Relaxed structures from a DFT study of Sn on Ge's site at the 90° Shockley partial in Ge (Fd-3m)

They can include metastable forms and reference structures, such as a clean host or a free molecule. Learned potentials proposed many of the starting structures, and made any amorphous part.

The defect in the dipole's cell (Ge575Sn), relaxed in r2SCAN:
576
Lattice="19.6782 -19.7375 0.0104 21.9969 19.7375 -0.0297 0 0 16.0607" pbc="T T T"
Ge 20.507 -16.854 0.015
Ge 22.787 -16.016 0.013
Ge 15.74 -13.563 0.013
Ge 22.696 -13.558 0.009
Ge 18.057 -12.734 0.014
Ge 24.974 -12.692 0.006
Ge 11.009 -10.293 0.016
Ge 18.023 -10.267 0.01
Ge 24.947 -10.25 0.003
Ge 20.345 -9.448 0.007
Ge 20.375 -6.986 0.008
Ge 27.268 -6.994 -0.006
Ge 15.732 -6.158 0.002
Ge 22.699 -6.163 0.003
Ge 29.576 -6.194 0.017
Ge 8.611 -6.139 0.01
Ge 8.527 -3.664 -0.002
Ge 15.832 -3.689 0.002
Ge 22.804 -3.701 0.003
Ge 29.61 -3.75 0.026
Ge 3.828 -2.874 0.021
Ge 18.205 -2.879 0.002
Ge 25.136 -2.878 -0.006
Ge 18.518 -0.427 0.009
Ge 1.129 0.416 0.032
Ge 20.851 0.416 -0.01
Ge 35.555 2.82 0.017
Ge 7.673 2.919 -0.006
Ge 21.138 2.87 0.005
Ge 14.355 3.02 0.016
Ge 23.481 3.702 0.007
Ge 37.848 3.709 0.004
Ge 16.657 3.764 0.003
Ge 30.654 6.09 0.011
Ge 16.72 6.2 0.005
Ge 23.607 6.164 -0.001
Ge 33.001 6.938 -0.009
Ge 19.025 7.006 -0.002
Ge 25.951 6.974 -0.001
Ge 25.981 9.446 -0.002
Ge 12.159 9.457 -0.015
Ge 19.047 9.453 0.001
Ge 14.459 10.253 0.022
Ge 21.351 10.281 -0.007
Ge 28.309 10.277 0.018
Ge 21.315 12.738 -0.009
Ge 28.286 12.751 0
Ge 16.722 13.502 -0.014
Ge 23.619 13.565 -0.011
Ge 23.523 16.026 -0.013
Ge 18.898 16.832 -0.014
Ge 3.494 -0.411 0.082
Ge 7.949 0.451 0.071
Ge 30.632 3.582 0.065
Ge 14.434 12.685 0.056
Ge 31.923 -2.999 0.161
Ge 13.922 0.642 0.274
Ge 32.489 -0.665 0.699
Ge 11.603 0.65 1.304
Ge 34.8 -0.639 1.73
Ge 11.04 3.002 1.84
Ge 12.197 -6.081 1.943
Ge 12.232 -3.576 1.875
Ge 24.338 0.406 1.936
Ge 8.716 7.068 1.937
Ge 17.061 -16.853 2.028
Ge 19.351 -16.012 2.027
Ge 19.238 -13.555 2.018
Ge 26.125 -13.525 1.998
Ge 14.508 -12.794 2.019
Ge 21.54 -12.729 2.015
Ge 14.503 -10.297 2.01
Ge 21.504 -10.272 2.011
Ge 28.377 -10.248 1.982
Ge 16.842 -9.462 2.019
Ge 30.69 -9.496 2.001
Ge 9.838 -9.435 2.025
Ge 23.807 -9.437 2.012
Ge 30.684 -7.078 2.008
Ge 16.875 -6.982 2.022
Ge 23.834 -6.986 2.01
Ge 9.843 -6.925 2.012
Ge 19.22 -6.169 2.017
Ge 26.144 -6.168 2.003
Ge 5.032 -3.682 2.036
Ge 19.326 -3.702 2.02
Ge 26.236 -3.715 2.004
Ge 35.226 -3.028 2.012
Ge 21.676 -2.875 2.008
Ge 28.549 -2.913 2.042
Ge 7.354 -2.823 2.043
Ge 14.677 -2.816 1.987
Ge 28.808 -0.45 1.958
Ge 21.965 -0.42 1.989
Ge 17.488 0.424 2.039
Ge 39.374 0.419 1.989
Ge 4.266 2.889 2.014
Ge 17.711 2.881 2.017
Ge 24.655 2.86 1.992
Ge 34.179 3.53 2.001
Ge 27.053 3.644 1.985
Ge 20.031 3.705 2.013
Ge 6.51 3.771 1.979
Ge 13.269 3.899 1.996
Ge 27.129 6.127 1.995
Ge 34.163 6.052 1.993
Ge 20.144 6.162 2.007
Ge 13.298 6.303 2.01
Ge 29.491 6.921 2.035
Ge 15.608 7.033 2.013
Ge 22.464 6.995 2.005
Ge 29.506 9.429 2.014
Ge 15.612 9.459 2.024
Ge 22.498 9.457 2.005
Ge 17.904 10.278 2.008
Ge 24.819 10.281 2.003
Ge 17.867 12.721 2.007
Ge 24.794 12.748 2.001
Ge 20.153 13.554 2
Ge 27.112 13.588 2.006
Ge 20.054 16.004 1.993
Ge 22.331 16.847 1.993
Ge 22.021 19.309 2.004
Ge 32.973 -6.29 2.104
Ge 15.175 -0.385 2.085
Ge 4.67 0.437 2.088
Ge 31.715 2.76 2.131
Ge 32.961 -3.869 2.166
Ge 7.084 -0.353 2.197
Ge 31.103 0.35 2.418
Ge 11.738 -0.356 3.607
Ge 35.765 0.35 3.83
Ge 11.129 -2.764 3.909
Ge 38.179 -0.439 3.937
Ge 27.664 0.38 3.937
Ge 9.886 3.855 3.861
Ge 9.872 6.278 3.921
Ge 20.523 -16.849 4.032
Ge 22.798 -16.007 4.032
Ge 15.731 -13.584 4.021
Ge 22.693 -13.557 4.023
Ge 18.051 -12.749 4.023
Ge 24.979 -12.726 4.016
Ge 11.006 -10.303 4.027
Ge 18.023 -10.282 4.021
Ge 24.94 -10.283 4.015
Ge 20.344 -9.459 4.019
Ge 27.232 -9.465 3.997
Ge 13.335 -9.429 4.009
Ge 20.377 -6.997 4.018
Ge 27.234 -7.039 4.008
Ge 13.35 -6.923 3.985
Ge 29.544 -6.309 4.012
Ge 22.697 -6.166 4.016
Ge 8.681 -6.054 4.031
Ge 15.713 -6.13 4.026
Ge 29.571 -3.904 4.025
Ge 36.338 -3.777 4.046
Ge 22.801 -3.709 4.012
Ge 15.787 -3.648 4.034
Ge 8.669 -3.532 4.023
Ge 3.798 -2.882 4.032
Ge 18.182 -2.863 4.029
Ge 25.123 -2.884 4.007
Ge 3.477 -0.419 4.037
Ge 25.349 -0.427 3.983
Ge 1.151 0.426 4.012
Ge 20.871 0.416 4.032
Ge 28.162 2.812 4.035
Ge 35.495 2.822 3.98
Ge 14.288 2.908 3.981
Ge 21.161 2.871 4.013
Ge 7.621 3.018 4.014
Ge 16.598 3.712 4.017
Ge 23.512 3.698 4.001
Ge 37.817 3.685 3.99
Ge 16.696 6.165 4.019
Ge 23.621 6.166 4.005
Ge 32.999 6.923 4.011
Ge 19.006 6.983 4.012
Ge 25.967 6.979 4
Ge 12.159 7.071 4.014
Ge 19.036 9.434 4.011
Ge 12.153 9.489 4.021
Ge 26.001 9.46 4.003
Ge 14.468 10.238 4.041
Ge 21.338 10.27 4.012
Ge 28.34 10.296 4.013
Ge 21.305 12.727 4.009
Ge 28.336 12.795 4.005
Ge 16.721 13.519 4.026
Ge 23.607 13.554 4.006
Ge 23.503 16.011 4
Ge 18.903 16.846 4
Ge 18.498 -0.41 4.085
Ge 14.031 0.446 4.063
Ge 30.644 6.08 4.079
Ge 14.453 12.657 4.075
Ge 31.801 -3.011 4.182
Ge 30.608 3.573 4.151
Ge 8.049 0.63 4.3
Ge 31.238 -0.658 4.719
Ge 10.358 0.642 5.342
Ge 28.917 -0.648 5.747
Ge 39.354 0.409 5.943
Ge 10.919 2.983 5.87
Ge 17.03 -16.863 6.029
Ge 19.329 -16.026 6.035
Ge 19.226 -13.566 6.034
Ge 26.123 -13.509 6.039
Ge 14.555 -12.742 6.027
Ge 21.53 -12.741 6.032
Ge 14.527 -10.263 6.014
Ge 21.493 -10.284 6.03
Ge 28.385 -10.259 6
Ge 23.796 -9.457 6.022
Ge 30.684 -9.463 6.036
Ge 9.837 -9.443 6.036
Ge 16.861 -9.446 6.025
Ge 16.891 -6.977 6.022
Ge 23.816 -7.01 6.024
Ge 30.679 -7.043 6.044
Ge 9.843 -6.936 6.034
Ge 19.232 -6.167 6.024
Ge 26.122 -6.205 6.016
Ge 12.191 -6.09 6.009
Ge 26.181 -3.769 6.019
Ge 5.014 -3.705 6.027
Ge 19.341 -3.705 6.023
Ge 12.22 -3.587 5.984
Ge 28.485 -3.026 6.006
Ge 21.688 -2.874 6.021
Ge 35.171 -2.925 6.029
Ge 7.316 -2.82 6.019
Ge 34.894 -0.456 5.952
Ge 21.983 -0.422 6.032
Ge 24.317 0.422 6.012
Ge 4.273 2.902 6.029
Ge 17.698 2.873 6.025
Ge 24.631 2.875 6.021
Ge 13.229 3.743 5.998
Ge 20.028 3.698 6.015
Ge 27.005 3.685 6.02
Ge 34.319 3.663 6.023
Ge 6.522 3.795 6.043
Ge 34.233 6.14 6.013
Ge 13.266 6.188 6.006
Ge 20.141 6.159 6.018
Ge 27.11 6.155 6.021
Ge 8.732 7.047 5.956
Ge 15.573 6.988 6.029
Ge 22.466 6.984 6.013
Ge 15.594 9.427 6.046
Ge 22.498 9.446 6.015
Ge 29.496 9.454 6.029
Ge 17.895 10.245 6.021
Ge 24.82 10.266 6.013
Ge 17.87 12.687 6.018
Ge 24.789 12.734 6.009
Ge 20.148 13.555 6.014
Ge 27.105 13.568 6.008
Ge 20.059 16.013 6.011
Ge 22.34 16.852 6.009
Ge 22.041 19.319 5.982
Ge 32.98 -6.276 6.085
Ge 32.958 -3.857 6.136
Ge 14.631 -2.814 6.067
Ge 6.803 -0.382 6.129
Ge 4.501 0.435 6.069
Ge 17.317 0.429 6.094
Ge 31.993 2.797 6.122
Ge 29.465 6.964 6.053
Ge 14.891 -0.346 6.202
Ge 32.614 0.383 6.431
Ge 10.228 -0.388 7.62
Ge 27.944 0.339 7.848
Ge 10.851 -2.8 7.915
Ge 36.044 0.378 7.924
Ge 9.889 3.843 7.912
Ge 20.507 -16.854 8.046
Ge 22.787 -16.016 8.044
Ge 15.739 -13.563 8.042
Ge 22.696 -13.558 8.04
Ge 18.056 -12.734 8.044
Ge 24.974 -12.692 8.037
Ge 11.008 -10.294 8.046
Ge 18.023 -10.267 8.039
Ge 24.947 -10.25 8.033
Ge 13.345 -9.453 8.024
Ge 20.345 -9.449 8.037
Ge 27.249 -9.434 8.008
Ge 13.377 -6.964 8
Ge 20.375 -6.986 8.038
Ge 27.268 -6.995 8.024
Ge 15.731 -6.158 8.032
Ge 22.699 -6.163 8.033
Ge 29.575 -6.196 8.046
Ge 8.611 -6.14 8.038
Ge 36.324 -3.798 8.012
Ge 8.528 -3.664 8.028
Ge 15.832 -3.689 8.032
Ge 22.803 -3.702 8.034
Ge 18.204 -2.879 8.031
Ge 25.136 -2.879 8.024
Ge 18.517 -0.427 8.037
Ge 25.516 -0.435 7.957
Ge 38.346 -0.437 7.986
Ge 20.85 0.417 8.016
Ge 28.206 2.807 7.986
Ge 35.55 2.82 8.022
Ge 7.673 2.92 8.026
Ge 21.139 2.87 8.026
Ge 14.355 3.02 8.046
Ge 30.625 3.58 8.041
Ge 23.481 3.702 8.02
Ge 37.844 3.709 8.019
Ge 16.658 3.764 8.032
Ge 30.652 6.088 8.043
Ge 16.72 6.2 8.036
Ge 23.606 6.164 8.027
Ge 9.865 6.265 7.965
Ge 33 6.937 8.017
Ge 12.164 7.037 8.008
Ge 19.025 7.006 8.028
Ge 25.95 6.974 8.03
Ge 25.981 9.445 8.027
Ge 12.159 9.458 8.016
Ge 19.047 9.453 8.031
Ge 21.35 10.281 8.023
Ge 28.31 10.275 8.032
Ge 21.315 12.738 8.021
Ge 28.286 12.749 8.021
Ge 16.721 13.505 8.015
Ge 23.619 13.565 8.019
Ge 23.523 16.026 8.018
Ge 18.896 16.833 8.015
Ge 29.611 -3.751 8.054
Ge 3.828 -2.874 8.051
Ge 3.494 -0.411 8.113
Ge 1.129 0.416 8.063
Ge 7.95 0.451 8.102
Ge 14.459 10.253 8.054
Ge 14.434 12.685 8.088
Ge 31.926 -3.005 8.176
Ge 13.923 0.642 8.304
Ge 32.487 -0.67 8.7
Ge 11.603 0.651 9.334
Ge 34.794 -0.634 9.752
Ge 12.233 -3.574 9.904
Ge 11.042 3.003 9.871
Ge 19.236 -13.556 10.049
Ge 26.125 -13.525 10.029
Ge 14.507 -12.794 10.048
Ge 21.538 -12.73 10.045
Ge 14.503 -10.295 10.04
Ge 21.503 -10.273 10.042
Ge 28.377 -10.248 10.012
Ge 16.842 -9.462 10.049
Ge 30.69 -9.495 10.032
Ge 23.806 -9.439 10.042
Ge 30.683 -7.076 10.039
Ge 23.833 -6.988 10.04
Ge 9.844 -6.921 10.041
Ge 19.22 -6.17 10.047
Ge 26.144 -6.17 10.032
Ge 12.199 -6.078 9.972
Ge 19.324 -3.703 10.05
Ge 26.235 -3.717 10.034
Ge 35.223 -3.023 10.041
Ge 21.673 -2.877 10.038
Ge 14.678 -2.814 10.017
Ge 28.806 -0.453 9.987
Ge 21.959 -0.421 10.017
Ge 24.33 0.403 9.963
Ge 39.369 0.419 10.018
Ge 31.778 2.72 10.046
Ge 4.265 2.888 10.045
Ge 17.714 2.881 10.045
Ge 24.631 2.86 10.011
Ge 34.205 3.527 10.011
Ge 27.016 3.643 10.003
Ge 20.035 3.705 10.039
Ge 6.509 3.771 10.01
Ge 13.27 3.899 10.027
Ge 27.126 6.129 10.027
Ge 34.161 6.054 10.02
Ge 20.144 6.162 10.036
Ge 13.298 6.304 10.04
Ge 15.608 7.034 10.044
Ge 22.464 6.994 10.034
Ge 8.716 7.069 9.967
Ge 29.501 9.448 10.033
Ge 22.499 9.456 10.034
Ge 17.904 10.279 10.038
Ge 24.82 10.281 10.032
Ge 17.866 12.722 10.037
Ge 24.795 12.748 10.03
Ge 20.153 13.554 10.031
Ge 27.114 13.585 10.032
Ge 20.052 16.005 10.022
Ge 22.33 16.847 10.023
Ge 22.017 19.31 10.033
Ge 17.051 -16.854 10.052
Ge 19.343 -16.013 10.055
Ge 9.84 -9.43 10.054
Ge 16.875 -6.982 10.052
Ge 32.971 -6.284 10.134
Ge 5.033 -3.685 10.064
Ge 28.55 -2.916 10.07
Ge 7.355 -2.824 10.073
Ge 15.176 -0.384 10.114
Ge 4.669 0.437 10.119
Ge 17.49 0.424 10.068
Ge 29.483 6.952 10.053
Ge 15.612 9.461 10.056
Ge 32.957 -3.861 10.194
Ge 7.084 -0.353 10.227
Ge 31.112 0.335 10.425
Ge 11.739 -0.355 11.638
Ge 11.13 -2.763 11.94
Ge 35.758 0.346 11.86
Ge 9.886 3.856 11.892
Ge 24.978 -12.726 12.047
Ge 24.939 -10.283 12.045
Ge 20.342 -9.462 12.049
Ge 27.232 -9.464 12.028
Ge 13.344 -9.414 12.039
Ge 20.373 -7.001 12.048
Ge 27.235 -7.037 12.039
Ge 13.356 -6.913 12.015
Ge 29.545 -6.306 12.043
Ge 22.692 -6.172 12.046
Ge 22.792 -3.717 12.042
Ge 25.112 -2.899 12.037
Ge 25.324 -0.449 12.011
Ge 38.175 -0.44 11.967
Ge 27.631 0.342 11.963
Ge 1.149 0.425 12.042
Ge 35.49 2.818 12.013
Ge 14.291 2.909 12.011
Ge 21.159 2.871 12.044
Ge 7.621 3.018 12.044
Ge 16.603 3.711 12.048
Ge 23.507 3.698 12.032
Ge 37.812 3.683 12.02
Ge 16.697 6.164 12.05
Ge 23.619 6.166 12.035
Ge 9.872 6.279 11.951
Ge 19.007 6.982 12.042
Ge 25.963 6.982 12.031
Ge 33.015 6.955 12.04
Ge 12.159 7.072 12.045
Ge 19.037 9.434 12.041
Ge 26.001 9.463 12.034
Ge 21.34 10.269 12.042
Ge 28.339 10.301 12.043
Ge 21.306 12.727 12.039
Ge 28.336 12.797 12.035
Ge 23.608 13.554 12.036
Ge 23.503 16.011 12.03
Ge 18.902 16.846 12.029
Ge 20.516 -16.849 12.062
Ge 22.793 -16.008 12.062
Ge 15.728 -13.585 12.051
Ge 22.692 -13.557 12.054
Ge 18.048 -12.751 12.054
Ge 11.02 -10.281 12.057
Ge 18.021 -10.284 12.051
Ge 8.682 -6.053 12.061
Ge 15.717 -6.125 12.057
Ge 29.572 -3.901 12.056
Ge 36.337 -3.776 12.074
Ge 15.79 -3.644 12.064
Ge 8.669 -3.531 12.054
Ge 3.799 -2.885 12.061
Ge 18.183 -2.862 12.059
Ge 3.475 -0.421 12.067
Ge 18.499 -0.409 12.116
Ge 14.033 0.447 12.093
Ge 20.87 0.416 12.063
Ge 28.035 2.768 12.061
Ge 30.646 6.202 12.108
Ge 12.153 9.491 12.051
Ge 14.467 10.243 12.072
Ge 14.45 12.664 12.107
Ge 16.72 13.52 12.055
Ge 31.8 -3 12.214
Sn 30.598 3.56 12.2
Ge 8.049 0.63 12.331
Ge 31.24 -0.643 12.75
Ge 10.358 0.642 13.372
Ge 28.915 -0.643 13.777
Ge 10.92 2.983 13.9
Ge 14.529 -10.261 14.044
Ge 28.385 -10.257 14.03
Ge 26.122 -6.205 14.047
Ge 12.193 -6.087 14.04
Ge 26.182 -3.768 14.05
Ge 12.221 -3.584 14.015
Ge 28.487 -3.022 14.037
Ge 7.316 -2.82 14.05
Ge 34.907 -0.465 13.989
Ge 24.312 0.419 14.044
Ge 39.35 0.409 13.974
Ge 13.23 3.743 14.028
Ge 20.032 3.697 14.049
Ge 34.231 6.144 14.046
Ge 13.266 6.188 14.036
Ge 20.141 6.159 14.05
Ge 27.109 6.157 14.048
Ge 8.732 7.048 13.986
Ge 22.466 6.983 14.045
Ge 22.499 9.446 14.046
Ge 17.896 10.245 14.05
Ge 24.82 10.267 14.044
Ge 17.87 12.687 14.047
Ge 24.789 12.734 14.04
Ge 20.149 13.555 14.044
Ge 27.106 13.565 14.042
Ge 20.059 16.013 14.041
Ge 22.34 16.852 14.039
Ge 22.038 19.319 14.013
Ge 17.022 -16.864 14.064
Ge 19.324 -16.028 14.067
Ge 19.225 -13.567 14.065
Ge 26.123 -13.509 14.069
Ge 14.555 -12.741 14.058
Ge 21.529 -12.741 14.063
Ge 21.492 -10.284 14.06
Ge 23.796 -9.457 14.052
Ge 30.684 -9.461 14.067
Ge 9.838 -9.437 14.068
Ge 16.861 -9.446 14.056
Ge 16.891 -6.976 14.053
Ge 23.816 -7.01 14.055
Ge 30.68 -7.04 14.075
Ge 9.844 -6.932 14.065
Ge 32.978 -6.267 14.118
Ge 19.232 -6.167 14.055
Ge 5.014 -3.707 14.058
Ge 19.34 -3.706 14.054
Ge 21.686 -2.876 14.052
Ge 35.176 -2.93 14.063
Ge 14.633 -2.813 14.098
Ge 21.979 -0.423 14.065
Ge 4.5 0.434 14.098
Ge 17.318 0.429 14.125
Ge 4.271 2.901 14.058
Ge 17.701 2.873 14.058
Ge 24.608 2.875 14.063
Ge 26.971 3.684 14.064
Ge 34.349 3.665 14.078
Ge 6.521 3.794 14.073
Ge 15.573 6.988 14.058
Ge 29.457 6.998 14.097
Ge 15.594 9.428 14.075
Ge 29.49 9.477 14.072
Ge 32.955 -3.844 14.173
Ge 6.803 -0.382 14.159
Ge 14.892 -0.345 14.233
Ge 32.065 2.754 14.272
Ge 32.631 0.348 14.489
Ge 10.227 -0.388 15.65
Ge 10.851 -2.8 15.946
Ge 27.945 0.343 15.879
Ge 9.889 3.843 15.941
Ge 27.249 -9.433 16.038
Ge 13.377 -6.964 16.031
Ge 36.328 -3.802 16.045
Ge 25.518 -0.433 15.987
Ge 38.349 -0.438 16.02
Ge 36.047 0.377 15.963
Ge 28.211 2.81 16.012
Ge 9.865 6.265 15.995
Ge 12.163 7.037 16.038
Ge 13.346 -9.453 16.055
